Relaxed point defects in SbYSe3 (Pnma)

Each is one defect in a periodic cell, named by the atoms that it adds and removes. Nearby atoms may have rearranged, and its site needn't be the most stable one. Unless it was free, the lattice is the bulk crystal's, which may come from another functional.

Se in place of one Y atom (Sb12Se37Y11, charge -1), relaxed in r2SCAN+rVV10:
60
Lattice="0 0 11.4306 11.5694 0 0 0 11.7751 0" pbc="T T T"
Y 9.415 8.82 0.111
Y 9.391 0.975 0.17
Y 9.396 4.893 0.174
Se 7.132 2.937 0.619
Se 7.237 6.867 0.714
Se 7.239 10.786 0.715
Se 11.177 2.938 1.404
Se 11.139 6.873 1.47
Se 11.147 10.781 1.48
Se 2.604 1.013 2.024
Se 2.604 4.874 2.025
Se 2.609 8.832 2.119
Sb 5.837 1.081 2.321
Sb 5.878 4.828 2.323
Sb 6.132 8.833 2.3
Se 8.383 0.915 3.273
Se 8.415 4.942 3.281
Sb 0.416 0.989 3.439
Sb 0.418 4.876 3.443
Sb 0.369 8.824 3.423
Se 8.362 8.821 3.679
Se 5.341 2.948 4.312
Se 5.351 6.806 4.349
Se 5.344 10.863 4.349
Se 8.856 2.912 4.57
Se 1.513 6.85 5.105
Se 1.51 10.805 5.107
Se 1.48 2.944 5.15
Y 3.65 8.838 5.668
Y 3.636 0.989 5.789
Y 3.631 4.912 5.784
Y 7.929 6.831 5.771
Y 7.925 10.823 5.761
Se 10.087 0.859 6.404
Se 10.094 5.026 6.406
Se 10.03 8.83 6.388
Se 6.261 8.835 7.058
Se 6.223 0.965 7.164
Se 6.217 4.922 7.159
Se 3.165 6.921 7.806
Se 3.165 10.763 7.808
Se 3.219 2.954 7.873
Sb 10.996 2.951 8.018
Sb 11.156 6.87 8.088
Sb 11.16 10.795 8.089
Sb 5.602 2.948 8.987
Sb 5.425 6.816 9.073
Sb 5.432 10.851 9.069
Se 8.882 2.938 9.509
Se 8.944 6.858 9.469
Se 8.95 10.787 9.472
Se 0.407 0.964 10.049
Se 0.412 4.919 10.043
Se 0.442 8.831 10.13
Se 4.307 0.952 10.794
Se 4.31 4.955 10.802
Se 4.279 8.834 10.856
Y 2.165 2.947 11.26
Y 2.164 6.893 11.407
Y 2.165 10.773 11.397

Se in place of one Y atom (Sb12Se37Y11, charge -3), loosely relaxed in r2SCAN+rVV10:
60
Lattice="0 0 11.4306 11.5694 0 0 0 11.7751 0" pbc="T T T"
Y 2.178 2.94 0.007
Y 9.385 4.927 0.109
Y 2.171 6.896 0.137
Y 2.203 10.791 0.087
Y 9.433 8.835 0.177
Y 9.382 0.941 0.258
Se 7.185 7.007 0.497
Se 7.158 10.714 0.525
Se 7.142 2.853 0.604
Se 11.122 2.983 1.484
Se 11.178 10.795 1.529
Se 11.1 6.851 1.567
Se 2.619 1.019 2.18
Sb 5.506 4.664 2.209
Se 2.507 4.856 2.197
Sb 6.13 8.791 2.2
Sb 6.203 0.903 2.328
Se 2.634 8.831 2.259
Se 8.118 5.36 2.742
Se 8.495 0.731 3.404
Sb 0.344 0.886 3.465
Sb 0.35 8.731 3.53
Sb 0.119 4.736 3.603
Se 8.355 8.787 3.612
Se 5.403 2.974 4.294
Se 5.312 6.76 4.274
Se 5.345 10.8 4.357
Se 8.799 3.909 4.451
Se 1.457 10.824 5.149
Se 1.432 2.948 5.208
Se 1.486 6.898 5.172
Y 8.028 6.506 5.436
Y 3.639 0.968 5.647
Y 3.642 8.806 5.596
Y 3.639 4.888 5.703
Y 7.958 10.803 5.658
Se 10.028 8.844 6.398
Se 10.067 0.915 6.467
Se 10.319 5.114 6.667
Se 6.263 8.765 7.018
Se 6.211 0.933 7.115
Se 6.258 4.909 7.16
Se 3.207 6.887 7.746
Se 3.152 10.749 7.719
Se 3.235 2.911 7.76
Sb 11.134 10.835 8.04
Sb 11.111 2.939 8.125
Sb 11.357 6.938 8.197
Sb 5.533 2.83 9.003
Sb 5.497 6.762 8.955
Sb 5.419 10.732 8.951
Se 8.942 2.922 9.544
Se 9.092 6.94 9.502
Se 8.991 10.792 9.516
Se 0.47 4.938 10.127
Se 0.438 0.991 10.173
Se 0.511 8.877 10.327
Se 4.243 4.924 10.739
Se 4.274 0.974 10.772
Se 4.218 8.841 10.838

Se in place of one Y atom (Sb12Se37Y11, charge -5), relaxed in r2SCAN+rVV10:
60
Lattice="0 0 11.4306 11.5694 0 0 0 11.7751 0" pbc="T T T"
Y 2.123 6.841 0.08
Y 2.118 10.758 0.082
Y 9.384 0.916 0.195
Y 9.379 4.923 0.231
Y 9.382 8.818 0.181
Se 7.168 10.669 0.442
Se 7.143 6.955 0.52
Se 7.128 2.978 0.647
Se 11.168 2.921 1.366
Se 11.119 6.847 1.58
Se 11.125 10.767 1.569
Se 2.613 1.051 2.02
Se 2.607 4.809 2.052
Sb 6.103 8.873 2.131
Se 2.596 8.803 2.247
Sb 6.079 1.087 2.385
Sb 6.117 4.867 2.38
Se 8.494 0.847 3.129
Se 8.46 5.07 3.303
Sb 0.427 1.031 3.411
Sb 0.4 4.877 3.428
Sb 0.328 8.83 3.526
Se 8.334 8.919 3.525
Se 5.314 2.926 4.345
Se 5.27 6.814 4.322
Se 5.314 10.921 4.35
Se 1.532 6.811 5.099
Se 1.591 10.794 5.056
Se 1.485 2.925 5.201
Y 7.901 6.923 5.545
Y 3.678 8.843 5.595
Y 7.98 11.096 5.573
Y 3.663 0.989 5.815
Se 8.365 2.684 5.807
Y 3.671 4.899 5.784
Se 10.117 5.402 6.286
Se 10.42 0.413 6.356
Se 9.966 8.866 6.361
Se 6.272 8.88 6.988
Se 6.25 4.986 7.214
Se 6.204 0.876 7.335
Sb 10.29 2.881 7.398
Se 3.16 6.947 7.743
Se 3.138 10.723 7.782
Se 3.258 2.962 7.884
Sb 11.193 6.909 8.087
Sb 11.361 10.628 8.178
Sb 5.426 6.871 9.002
Sb 5.648 2.984 9.067
Sb 5.386 10.81 9.082
Se 9.006 6.873 9.523
Se 9.089 10.737 9.49
Se 8.803 2.915 9.627
Se 0.443 0.886 10.061
Se 0.411 4.952 10.059
Se 0.455 8.773 10.401
Se 4.284 0.935 10.778
Se 4.272 4.975 10.761
Se 4.13 8.799 10.914
Y 2.128 2.941 11.159

Se in place of one Y atom (Sb12Se37Y11, charge -2, atomic moments summing to 0.6 μB), loosely relaxed in r2SCAN+rVV10:
60
Lattice="0 0 11.4306 11.5694 0 0 0 11.7751 0" pbc="T T T"
Y 2.155 6.891 0.014
Y 9.418 8.824 0.083
Y 9.392 0.951 0.18
Y 9.379 4.931 0.214
Se 7.187 6.941 0.582
Se 7.213 10.745 0.619
Se 7.18 2.941 0.7
Se 11.196 2.937 1.382
Se 11.143 6.882 1.482
Se 11.143 10.771 1.484
Se 2.596 1.021 2.047
Se 2.598 4.861 2.052
Se 2.603 8.834 2.164
Sb 6.134 8.854 2.233
Sb 5.904 1.084 2.38
Sb 6.014 4.894 2.381
Se 8.429 0.699 3.295
Se 8.45 5.232 3.316
Sb 0.373 1.028 3.431
Sb 0.378 4.857 3.421
Sb 0.35 8.831 3.459
Se 8.33 8.85 3.66
Se 5.422 2.948 4.335
Se 8.935 2.784 4.378
Se 5.315 6.824 4.36
Se 5.323 10.863 4.369
Se 1.481 6.84 5.109
Se 1.488 10.809 5.116
Se 1.481 2.938 5.152
Y 7.917 6.837 5.735
Y 3.618 8.842 5.652
Y 3.637 0.988 5.775
Y 3.629 4.911 5.76
Y 7.914 10.809 5.773
Se 10.095 0.837 6.449
Se 10.072 5.002 6.427
Se 10.018 8.823 6.383
Se 6.234 8.833 7.055
Se 6.216 0.966 7.18
Se 6.208 4.923 7.161
Se 3.149 6.908 7.782
Se 3.156 10.77 7.796
Se 3.22 2.953 7.861
Sb 10.954 2.942 8.012
Sb 11.178 6.836 8.076
Sb 11.196 10.8 8.071
Sb 5.588 2.948 9.001
Sb 5.407 6.812 9.059
Sb 5.418 10.849 9.066
Se 8.868 2.943 9.546
Se 8.966 6.849 9.462
Se 8.98 10.788 9.458
Se 0.42 0.953 10.062
Se 0.41 4.923 10.067
Se 0.466 8.81 10.163
Se 4.31 0.951 10.796
Se 4.304 4.953 10.8
Se 4.237 8.837 10.849
Y 2.18 2.944 11.27
Y 2.149 10.768 11.429

Se in place of one Y atom (Sb12Se37Y11, charge -4, atomic moments summing to 0.6 μB), loosely relaxed in r2SCAN+rVV10:
60
Lattice="0 0 11.4306 11.5694 0 0 0 11.7751 0" pbc="T T T"
Y 2.127 6.868 0.071
Y 2.128 10.799 0.088
Y 9.356 0.946 0.209
Y 9.397 4.924 0.179
Y 9.35 8.827 0.244
Se 7.127 10.674 0.491
Se 7.166 2.945 0.636
Se 7.149 6.882 0.553
Se 11.144 2.94 1.379
Se 11.108 6.851 1.56
Se 11.103 10.803 1.578
Se 2.58 1.062 2.066
Se 2.591 4.833 2.059
Sb 6.052 8.844 2.133
Se 2.601 8.828 2.228
Sb 6.036 1.082 2.378
Sb 6.106 4.877 2.391
Se 8.405 0.783 3.238
Sb 0.362 1.021 3.446
Sb 0.369 4.874 3.418
Se 8.437 5.003 3.397
Sb 0.341 8.837 3.518
Se 8.318 8.799 3.485
Se 5.276 6.799 4.32
Se 5.272 10.847 4.297
Se 5.367 2.922 4.373
Se 1.527 6.837 5.093
Se 1.523 10.807 5.095
Se 1.479 2.941 5.181
Y 7.907 10.794 5.545
Se 8.986 2.781 5.583
Y 7.904 6.851 5.596
Y 3.645 8.832 5.601
Y 3.651 0.994 5.749
Y 3.653 4.885 5.75
Se 10.186 0.455 6.315
Se 9.966 8.823 6.347
Se 10.205 5.437 6.42
Se 6.244 8.832 6.998
Se 6.235 0.909 7.189
Se 6.24 4.946 7.183
Sb 10.576 3.026 7.542
Se 3.175 6.913 7.749
Se 3.158 10.747 7.749
Se 3.249 2.942 7.852
Sb 11.241 7.026 8.171
Sb 11.233 10.72 8.194
Sb 5.633 2.932 8.999
Sb 5.41 10.835 9.031
Sb 5.413 6.808 9.052
Se 8.835 2.963 9.528
Se 9.018 6.935 9.542
Se 9.005 10.751 9.535
Se 0.409 0.911 10.084
Se 0.432 4.988 10.055
Se 0.434 8.851 10.418
Se 4.269 0.941 10.758
Se 4.277 4.952 10.773
Se 4.162 8.821 10.854
Y 2.121 2.951 11.195

Se in place of one Sb atom (Sb11Se37Y12, charge +1), loosely relaxed in r2SCAN+rVV10:
60
Lattice="0 0 11.4306 11.5694 0 0 0 11.7751 0" pbc="T T T"
Y 2.147 2.933 0.009
Y 2.146 10.811 0.02
Y 9.438 4.926 0.062
Y 9.443 8.789 0.064
Se 7.279 6.867 0.634
Se 7.241 2.732 0.673
Se 7.239 10.991 0.682
Se 11.101 2.926 1.401
Se 11.153 6.86 1.376
Se 11.103 10.799 1.402
Se 2.653 0.984 2.123
Se 2.624 4.909 2.079
Se 2.623 8.827 2.089
Se 6.541 0.956 2.356
Sb 6.126 4.877 2.38
Sb 6.128 8.827 2.388
Sb 0.368 0.979 3.354
Sb 0.385 4.904 3.4
Sb 0.379 8.823 3.401
Se 8.389 4.865 3.658
Se 8.39 8.852 3.664
Se 8.489 0.973 3.835
Se 5.39 2.928 4.285
Se 5.361 6.864 4.265
Se 5.398 10.806 4.286
Se 1.438 2.948 5.089
Se 1.46 6.86 5.082
Se 1.433 10.779 5.082
Y 3.618 0.986 5.546
Y 3.633 4.894 5.646
Y 3.619 8.839 5.634
Y 7.941 6.862 5.732
Y 7.907 2.97 5.853
Y 7.912 10.76 5.862
Se 10.019 0.985 6.313
Se 10.105 4.925 6.347
Se 10.1 8.81 6.354
Se 6.165 0.984 7.09
Se 6.207 4.939 7.099
Se 6.196 8.799 7.083
Se 3.158 2.936 7.701
Se 3.175 6.872 7.74
Se 3.147 10.816 7.686
Sb 11.179 6.867 8.037
Sb 11.19 3.005 8.067
Sb 11.183 10.734 8.077
Sb 5.347 2.941 9.075
Sb 5.404 6.889 9.079
Sb 5.332 10.832 9.063
Se 8.903 2.98 9.353
Se 8.954 6.863 9.375
Se 8.891 10.741 9.356
Se 0.498 0.978 9.98
Se 0.448 4.882 10.018
Se 0.448 8.858 10.018
Se 4.295 0.986 10.803
Se 4.296 4.9 10.79
Se 4.293 8.853 10.788
Y 9.49 0.974 11.341
Y 2.179 6.874 11.398

Y in place of one Se atom (Sb12Se35Y13, charge +1), loosely relaxed in r2SCAN+rVV10:
60
Lattice="0 0 11.4306 11.5694 0 0 0 11.7751 0" pbc="T T T"
Y 2.145 3.017 0.126
Y 2.136 10.735 0.125
Y 2.055 6.878 0.164
Se 7.482 2.792 0.714
Se 7.315 6.859 0.677
Se 7.49 10.923 0.728
Se 10.958 2.888 1.408
Se 10.959 10.872 1.392
Se 11.014 6.872 1.552
Se 2.815 0.989 2.157
Se 2.565 4.884 2.285
Sb 6.223 4.887 2.342
Sb 6.224 8.84 2.34
Se 2.555 8.868 2.293
Sb 6.05 0.981 2.509
Y 9.099 0.991 2.694
Sb 0.622 0.968 3.419
Sb 0.225 4.926 3.494
Sb 0.21 8.772 3.495
Se 8.38 4.777 3.784
Se 8.377 8.941 3.788
Se 5.417 6.862 4.25
Se 5.431 2.92 4.42
Se 5.429 10.812 4.414
Se 1.387 6.871 5.125
Se 1.4 2.875 5.152
Se 1.414 10.88 5.164
Se 9.502 0.979 5.37
Y 3.614 4.916 5.575
Y 3.609 8.823 5.572
Y 3.668 0.982 5.717
Y 8.021 6.864 5.814
Y 7.878 3.104 6.125
Y 7.877 10.628 6.123
Se 10.153 4.979 6.326
Se 10.151 8.759 6.322
Se 6.169 0.975 7.231
Se 6.122 5.014 7.17
Se 6.123 8.712 7.154
Se 3.166 2.989 7.727
Se 3.12 6.871 7.687
Se 3.162 10.749 7.724
Sb 11.465 2.499 7.905
Sb 11.469 11.257 7.885
Sb 11.216 6.87 8.028
Se 9.02 2.954 8.971
Se 9.022 10.763 8.969
Sb 5.286 6.875 9.136
Sb 5.327 2.944 9.181
Sb 5.323 10.799 9.176
Se 8.925 6.868 9.294
Se 0.562 0.995 10.134
Se 0.53 8.821 10.145
Se 0.519 4.927 10.163
Se 4.266 0.977 10.777
Y 9.355 0.965 10.822
Se 4.267 4.894 10.901
Se 4.254 8.848 10.901
Y 9.47 4.882 11.306
Y 9.484 8.838 11.309

Y in place of one Se atom (Sb12Se35Y13, charge +3), loosely relaxed in r2SCAN+rVV10:
60
Lattice="0 0 11.4306 11.5694 0 0 0 11.7751 0" pbc="T T T"
Y 2.143 10.826 0.003
Se 7.276 6.861 0.733
Se 7.482 2.76 0.804
Se 7.492 10.968 0.838
Se 11.112 6.866 1.291
Se 10.995 2.878 1.37
Se 10.992 10.877 1.368
Se 2.576 4.903 2.04
Se 2.572 8.84 2.048
Se 2.82 0.987 2.073
Sb 6.172 4.87 2.411
Sb 6.17 8.869 2.416
Sb 6.132 0.99 2.619
Y 9.217 1 2.822
Sb 0.347 4.927 3.339
Sb 0.704 0.965 3.43
Sb 0.348 8.773 3.351
Se 8.384 4.77 3.786
Se 8.383 8.944 3.789
Se 5.378 6.863 4.279
Se 5.361 2.959 4.464
Se 5.36 10.781 4.455
Se 1.445 2.936 5.099
Se 1.468 6.87 5.064
Se 1.452 10.797 5.099
Se 9.655 0.977 5.597
Y 3.627 4.933 5.737
Y 3.628 8.805 5.733
Y 3.631 0.988 5.772
Y 7.93 6.866 5.802
Y 7.825 3.052 6.077
Y 7.824 10.678 6.073
Se 10.175 4.956 6.302
Se 10.175 8.789 6.3
Se 6.151 0.978 7.213
Se 6.149 5.013 7.202
Se 6.148 8.719 7.193
Se 3.154 2.977 7.82
Se 3.142 10.768 7.805
Se 3.127 6.872 7.869
Sb 11.345 3.097 8.025
Sb 11.115 6.872 7.966
Sb 11.341 10.643 8.029
Se 8.916 3.003 9.042
Se 8.908 10.716 9.045
Sb 5.361 2.938 9.204
Sb 5.403 6.872 9.174
Sb 5.342 10.795 9.194
Se 8.891 6.865 9.319
Se 0.508 0.986 9.947
Se 0.398 4.825 10.002
Se 0.395 8.92 10.005
Se 4.351 0.98 10.839
Y 9.4 0.968 10.885
Se 4.321 4.875 10.894
Se 4.309 8.873 10.895
Y 2.192 6.876 11.349
Y 2.159 2.922 11.415
Y 9.347 4.886 11.396
Y 9.347 8.839 11.403

Y in place of one Se atom (Sb12Se35Y13, charge +5), loosely relaxed in r2SCAN+rVV10:
60
Lattice="0 0 11.4306 11.5694 0 0 0 11.7751 0" pbc="T T T"
Y 2.226 6.877 0.032
Se 7.33 6.859 0.72
Se 7.498 2.69 0.998
Se 7.534 11.067 1.058
Se 10.934 2.9 1.35
Se 11.131 6.873 1.328
Se 10.925 10.877 1.36
Sb 5.516 0.971 1.799
Se 2.632 0.989 2.001
Se 2.598 4.873 2.087
Se 2.589 8.88 2.087
Sb 6.187 4.881 2.497
Sb 6.18 8.811 2.506
Y 9.23 1.042 2.79
Sb 0.347 4.942 3.354
Sb 0.339 8.748 3.351
Sb 0.672 0.961 3.611
Se 8.413 4.799 3.829
Se 8.411 8.874 3.828
Se 5.399 10.858 4.35
Se 5.412 2.867 4.359
Se 5.438 6.858 4.365
Se 1.473 6.87 5.043
Se 1.449 2.918 5.162
Se 1.464 10.832 5.18
Se 9.59 0.976 5.529
Y 3.669 4.889 5.706
Y 3.671 8.846 5.712
Y 3.706 0.98 5.833
Y 8.022 6.857 5.903
Y 7.813 10.643 6.043
Y 7.822 3.08 6.076
Se 10.224 4.939 6.305
Se 10.217 8.816 6.303
Se 6.151 5 7.225
Se 6.16 8.727 7.221
Se 6.206 0.973 7.256
Se 3.126 6.869 7.805
Se 3.187 2.971 7.87
Sb 11.196 6.879 7.945
Se 3.193 10.768 7.875
Sb 11.319 3.141 8.071
Sb 11.307 10.606 8.073
Sb 5.448 3.045 9.126
Se 8.874 3.022 9.066
Sb 5.453 10.673 9.131
Se 8.861 10.711 9.066
Sb 5.316 6.865 9.248
Se 8.916 6.874 9.242
Se 0.577 0.993 9.907
Se 0.419 4.893 9.991
Se 0.414 8.865 9.997
Se 4.278 0.978 10.779
Y 9.487 0.969 10.856
Se 4.328 4.879 10.913
Se 4.319 8.863 10.912
Y 9.356 4.923 11.338
Y 2.088 2.974 11.392
Y 9.36 8.815 11.354
Y 2.073 10.785 11.399

Y in place of one Se atom (Sb12Se35Y13, charge -1), relaxed in r2SCAN+rVV10:
60
Lattice="0 0 11.4306 11.5694 0 0 0 11.7751 0" pbc="T T T"
Y 2.087 3.003 0.003
Y 2.166 10.712 0.145
Y 2.042 6.865 0.195
Se 7.298 6.854 0.714
Se 7.468 10.866 0.659
Se 7.436 2.783 0.757
Se 10.938 2.845 1.4
Se 10.982 10.795 1.464
Se 10.997 6.876 1.62
Se 2.786 1.004 2.122
Se 2.574 4.833 2.261
Se 2.565 8.84 2.329
Sb 6.182 8.815 2.292
Sb 6.206 4.781 2.403
Sb 6.004 0.973 2.537
Y 9.024 0.855 2.574
Sb 0.608 0.943 3.405
Sb 0.271 4.907 3.489
Sb 0.216 8.798 3.531
Se 8.333 8.936 3.741
Se 8.389 4.788 3.797
Se 5.356 6.839 4.25
Se 5.366 10.8 4.447
Se 5.506 2.868 4.488
Se 1.418 6.834 5.136
Se 9.37 0.825 5.178
Se 1.401 2.825 5.18
Se 1.443 10.874 5.164
Y 3.608 8.801 5.588
Y 3.63 4.88 5.651
Y 3.674 0.973 5.8
Y 7.962 6.896 5.76
Y 7.826 10.59 6.106
Y 8.179 3.12 6.257
Se 10.143 5.249 6.304
Se 10.091 8.804 6.32
Se 6.158 4.962 7.148
Se 6.107 8.687 7.171
Se 6.231 0.987 7.266
Sb 11.026 2.624 7.492
Se 3.143 6.843 7.724
Se 3.165 2.984 7.819
Se 3.174 10.722 7.762
Sb 11.422 11.461 7.927
Sb 11.203 7.004 8.067
Se 9.017 10.8 8.99
Se 8.903 3.152 9.147
Sb 5.322 6.84 9.147
Sb 5.384 2.968 9.175
Sb 5.352 10.835 9.184
Se 8.933 6.916 9.364
Se 0.637 0.873 10.189
Se 0.514 4.983 10.175
Se 0.542 8.82 10.212
Se 4.3 0.971 10.786
Y 9.465 1.047 10.771
Se 4.265 4.889 10.921
Se 4.257 8.805 10.904
Y 9.492 4.923 11.399
Y 9.484 8.854 11.363

Y in place of one Se atom (Sb12Se35Y13, charge -3), loosely relaxed in r2SCAN+rVV10:
60
Lattice="0 0 11.4306 11.5694 0 0 0 11.7751 0" pbc="T T T"
Se 7.416 2.803 0.478
Se 7.377 6.978 0.545
Se 7.393 10.715 0.567
Se 11.019 2.929 1.037
Se 11.069 6.956 1.159
Se 11.123 10.76 1.163
Se 2.344 0.897 1.74
Se 2.216 5.033 1.681
Se 2.674 8.85 1.851
Sb 6.101 1.24 2.213
Sb 6.197 8.715 2.323
Y 3.122 3.025 3.022
Sb 0.542 8.898 3.311
Sb 11.065 1.757 3.557
Se 8.219 4.886 3.613
Se 8.317 1.008 3.7
Se 8.401 8.839 3.686
Sb 10.797 4.687 3.754
Se 5.302 6.941 4.399
Se 5.345 10.839 4.395
Sb 5.54 3.08 4.468
Se 1.645 6.984 5.101
Se 1.662 10.731 5.075
Se 1.675 2.878 5.264
Y 7.888 6.901 5.729
Y 3.727 8.872 5.849
Y 7.91 10.779 5.795
Y 8.138 2.977 5.895
Y 3.742 0.883 5.992
Y 3.644 5.106 5.988
Se 10.188 0.951 6.226
Se 10.196 8.829 6.166
Se 10.156 4.975 6.344
Se 6.368 1.004 7.233
Se 6.309 4.934 7.176
Se 6.343 8.857 7.213
Sb 11.381 10.752 7.737
Sb 11.408 7.012 7.843
Se 3.289 3.006 8.032
Sb 11.401 2.977 8.039
Se 3.311 6.955 8.085
Se 3.331 10.781 8.069
Se 9.057 10.791 9.04
Se 9.046 2.974 9.13
Se 9.068 6.86 9.101
Sb 5.614 2.984 9.297
Sb 5.685 6.83 9.335
Sb 5.727 10.805 9.263
Se 0.499 0.969 9.812
Se 0.509 8.867 9.805
Se 0.435 4.947 9.884
Se 4.444 1.021 10.846
Se 4.469 8.866 10.877
Y 2.185 2.974 11.018
Se 4.508 4.935 10.958
Y 2.217 6.935 11.141
Y 9.438 0.89 11.218
Y 9.45 8.844 11.234
Y 2.213 10.774 11.154
Y 9.382 4.996 11.376

Y in place of one Se atom (Sb12Se35Y13, charge +2, atomic moments summing to 0.5 μB), loosely relaxed in r2SCAN+rVV10:
60
Lattice="0 0 11.4306 11.5694 0 0 0 11.7751 0" pbc="T T T"
Y 2.11 6.881 0.047
Y 2.143 2.963 0.067
Y 2.132 10.793 0.074
Se 7.31 6.859 0.709
Se 7.489 2.779 0.769
Se 7.496 10.94 0.795
Se 10.979 2.886 1.39
Se 11.056 6.874 1.408
Se 10.974 10.884 1.379
Se 2.821 0.988 2.137
Se 2.573 4.904 2.162
Se 2.562 8.85 2.17
Sb 6.217 4.871 2.392
Sb 6.217 8.848 2.39
Sb 6.079 0.98 2.549
Y 9.137 1.004 2.756
Sb 0.65 0.961 3.425
Sb 0.29 4.912 3.404
Sb 0.278 8.771 3.411
Se 8.396 4.789 3.813
Se 8.391 8.919 3.816
Se 5.418 6.86 4.284
Se 5.41 2.934 4.439
Se 5.401 10.797 4.429
Se 1.419 2.915 5.117
Se 1.427 6.875 5.085
Se 1.431 10.836 5.129
Se 9.567 0.975 5.467
Y 3.623 4.92 5.638
Y 3.621 8.815 5.64
Y 3.648 0.983 5.722
Y 7.989 6.863 5.866
Y 7.854 3.076 6.116
Y 7.846 10.655 6.105
Se 10.204 4.932 6.341
Se 10.2 8.812 6.339
Se 6.154 0.976 7.223
Se 6.132 5.014 7.188
Se 6.132 8.714 7.178
Se 3.151 10.764 7.746
Se 3.154 2.979 7.752
Se 3.121 6.868 7.754
Sb 11.383 10.878 7.94
Sb 11.382 2.869 7.952
Sb 11.214 6.872 8.03
Se 8.95 2.982 9.023
Se 8.946 10.74 9.016
Sb 5.324 2.947 9.188
Sb 5.323 6.873 9.156
Sb 5.319 10.791 9.185
Se 8.919 6.867 9.282
Se 0.547 0.993 10.031
Se 0.463 8.892 10.044
Se 0.456 4.868 10.063
Se 4.294 0.98 10.801
Y 9.399 0.964 10.86
Se 4.273 4.886 10.894
Se 4.263 8.857 10.896
Y 9.404 4.884 11.339
Y 9.411 8.842 11.335

Y in place of one Se atom (Sb12Se35Y13, charge +4, atomic moments summing to 0.6 μB), loosely relaxed in r2SCAN+rVV10:
60
Lattice="0 0 11.4306 11.5694 0 0 0 11.7751 0" pbc="T T T"
Y 2.133 10.816 0
Se 7.289 6.859 0.727
Se 7.497 2.747 0.851
Se 7.512 10.986 0.884
Se 11.123 6.865 1.312
Se 10.974 2.873 1.366
Se 10.967 10.891 1.365
Se 2.749 0.99 2.064
Se 2.588 4.883 2.07
Se 2.583 8.863 2.08
Sb 5.838 0.977 2.389
Sb 6.195 4.891 2.432
Sb 6.197 8.831 2.436
Y 9.142 1.011 2.751
Sb 0.345 4.932 3.349
Sb 0.345 8.772 3.36
Sb 0.657 0.968 3.49
Se 8.398 4.785 3.812
Se 8.402 8.922 3.81
Se 5.395 6.862 4.3
Se 5.395 2.896 4.411
Se 5.393 10.842 4.406
Se 1.445 2.925 5.123
Se 1.461 6.871 5.054
Se 1.451 10.813 5.125
Se 9.594 0.977 5.501
Y 3.629 4.92 5.707
Y 3.626 8.818 5.703
Y 3.643 0.987 5.813
Y 7.954 6.867 5.835
Y 7.852 3.073 6.109
Y 7.855 10.654 6.106
Se 10.199 4.957 6.309
Se 10.198 8.79 6.307
Se 6.167 0.976 7.237
Se 6.136 5.001 7.189
Se 6.134 8.732 7.179
Se 3.172 2.982 7.834
Se 3.118 6.872 7.822
Se 3.165 10.763 7.825
Sb 11.367 3.119 8.042
Sb 11.135 6.873 7.973
Sb 11.364 10.62 8.052
Se 8.922 3.019 9.041
Se 8.914 10.705 9.051
Sb 5.387 2.957 9.193
Sb 5.359 6.873 9.176
Sb 5.374 10.77 9.189
Se 8.892 6.863 9.298
Se 0.535 0.985 9.935
Se 0.41 4.843 10.013
Se 0.404 8.903 10.022
Se 4.336 0.98 10.833
Y 9.433 0.971 10.849
Se 4.328 4.887 10.899
Se 4.317 8.861 10.901
Y 2.15 2.935 11.41
Y 9.358 4.9 11.388
Y 2.21 6.877 11.41
Y 9.358 8.823 11.396

Y in place of one Se atom (Sb12Se35Y13, charge -2, atomic moments summing to 0.6 μB), loosely relaxed in r2SCAN+rVV10:
60
Lattice="0 0 11.4306 11.5694 0 0 0 11.7751 0" pbc="T T T"
Se 7.194 2.857 0.584
Se 7.299 6.969 0.572
Se 7.304 10.74 0.606
Se 10.892 2.95 1.088
Se 10.999 6.959 1.237
Se 11.05 10.81 1.238
Se 2.289 1.109 1.748
Y 4.357 3.151 1.781
Se 2.169 4.883 1.814
Se 2.624 8.891 1.937
Sb 6.159 8.583 2.355
Sb 6.264 0.82 2.561
Sb 0.457 8.95 3.343
Sb 0.19 1.793 3.491
Se 8.26 4.725 3.711
Sb 10.995 4.709 3.667
Se 8.354 8.788 3.73
Se 8.49 0.932 3.829
Sb 5.675 3.223 4.387
Se 5.319 6.972 4.443
Se 2.549 2.845 4.476
Se 5.419 10.797 4.502
Se 1.571 6.964 5.092
Se 1.65 10.775 5.078
Y 3.639 5.09 5.847
Y 7.947 6.845 5.762
Y 3.599 8.853 5.86
Y 8.011 10.77 5.911
Y 3.818 0.895 5.985
Y 8.184 2.93 6.027
Se 10.167 8.842 6.203
Se 10.349 1.022 6.252
Se 10.239 4.959 6.327
Se 6.274 4.965 7.193
Se 6.38 1.012 7.274
Se 6.243 8.853 7.258
Sb 11.334 10.76 7.846
Se 3.149 3.004 7.919
Sb 11.345 6.986 7.92
Sb 11.347 2.966 8.04
Se 3.246 6.923 8.024
Se 3.242 10.815 8.06
Se 8.976 6.89 9.132
Se 8.982 10.799 9.077
Sb 5.456 2.973 9.246
Se 8.988 2.99 9.164
Sb 5.614 6.893 9.208
Sb 5.583 10.736 9.287
Se 0.339 0.936 9.871
Se 0.301 5.038 9.92
Se 0.463 8.865 9.896
Se 4.247 1.149 10.884
Se 4.28 4.906 10.871
Se 4.365 8.872 10.879
Y 1.9 3.007 11.003
Y 9.283 0.934 11.285
Y 2.086 6.903 11.328
Y 9.409 8.856 11.298
Y 2.097 10.816 11.262
Y 9.26 4.989 11.408
